Relaxed surfaces of PdCl2S6 (P21/c)

Miller indices refer to the conventional cell with roughly a = 5.8 Å, b = 6.2 Å, c = 13.6 Å, beta = 106.3°. A slab's termination, or an adsorbate's site, needn't be the most stable one. Unless it was free, the lattice is the bulk crystal's, which may come from another functional.

A (100) slab (8 Cl, 4 Pd and 24 S atoms), relaxed in r2SCAN+rVV10:
36
Lattice="6.3156 0 0 0 13.4719 0 0 0 23.5869" pbc="T T F"
Cl 4.332 5.083 7.001
Cl 5.141 11.819 7.001
S 3.365 1.982 7.606
S 6.109 8.718 7.606
S 2.671 0.206 8.291
S 0.487 6.942 8.291
S 0.603 0.548 8.458
S 2.554 7.284 8.458
Pd 3.14 5.132 8.966
Pd 0.018 11.868 8.966
S 3.752 2.968 9.446
S 5.722 9.704 9.446
S 5.819 3.33 9.532
S 3.655 10.066 9.532
S 0.242 1.596 10.272
S 2.916 8.332 10.272
Cl 1.886 5.197 10.898
Cl 1.272 11.933 10.898
Cl 4.43 3.108 12.689
Cl 5.044 9.844 12.689
S 6.074 6.708 13.314
S 3.4 13.444 13.314
S 0.497 4.975 14.054
S 2.564 5.337 14.141
S 2.661 11.711 14.054
S 0.594 12.073 14.141
Pd 3.176 3.173 14.621
Pd 6.298 9.909 14.621
S 3.761 1.021 15.129
S 5.712 7.757 15.129
S 5.828 1.363 15.296
S 3.645 8.099 15.296
S 2.951 6.323 15.981
S 0.207 13.059 15.981
Cl 1.984 3.222 16.586
Cl 1.174 9.957 16.586

A (100) slab (12 Cl, 6 Pd and 36 S atoms), relaxed in r2SCAN+rVV10 with the first 22 atoms held:
54
Lattice="6.3156 0 0 0 13.4719 0 0 0 29.1268" pbc="T T F"
Cl 1.826 5.068 10.907
Cl 1.332 11.804 10.907
Cl 4.49 3.237 12.68
Cl 4.984 9.973 12.68
S 3.386 0.119 13.201
S 6.087 6.855 13.201
S 0.475 5.09 13.944
S 2.682 11.826 13.944
S 2.564 5.455 14.062
S 0.594 12.191 14.062
Pd 3.158 3.291 14.563
Pd 0 10.027 14.563
S 3.752 1.127 15.065
S 5.721 7.863 15.065
S 5.84 1.492 15.183
S 3.633 8.228 15.183
S 2.929 6.463 15.926
S 0.228 13.199 15.926
Cl 1.826 3.345 16.447
Cl 1.332 10.081 16.447
Cl 4.49 1.515 18.22
Cl 4.984 8.251 18.22
Cl 4.355 4.976 7.06
Cl 5.118 11.712 7.06
S 3.353 1.873 7.641
S 6.12 8.609 7.641
S 2.666 0.095 8.321
S 0.492 6.831 8.321
S 0.598 0.431 8.497
S 2.56 7.167 8.497
Pd 3.132 5.014 9.008
Pd 0.026 11.75 9.008
S 3.746 2.85 9.486
S 5.728 9.586 9.486
S 5.813 3.212 9.556
S 3.66 9.948 9.556
S 0.241 1.487 10.308
S 2.917 8.223 10.308
S 6.075 5.095 18.819
S 3.399 11.831 18.819
S 0.503 3.37 19.57
S 2.57 3.732 19.641
S 2.655 10.106 19.57
S 0.588 10.468 19.641
Pd 3.184 1.569 20.119
Pd 6.289 8.304 20.119
S 5.717 6.151 20.63
S 3.756 12.887 20.63
S 3.65 6.488 20.806
S 5.824 13.223 20.806
S 2.962 4.709 21.485
S 0.195 11.445 21.485
Cl 1.961 1.606 22.066
Cl 1.197 8.342 22.066
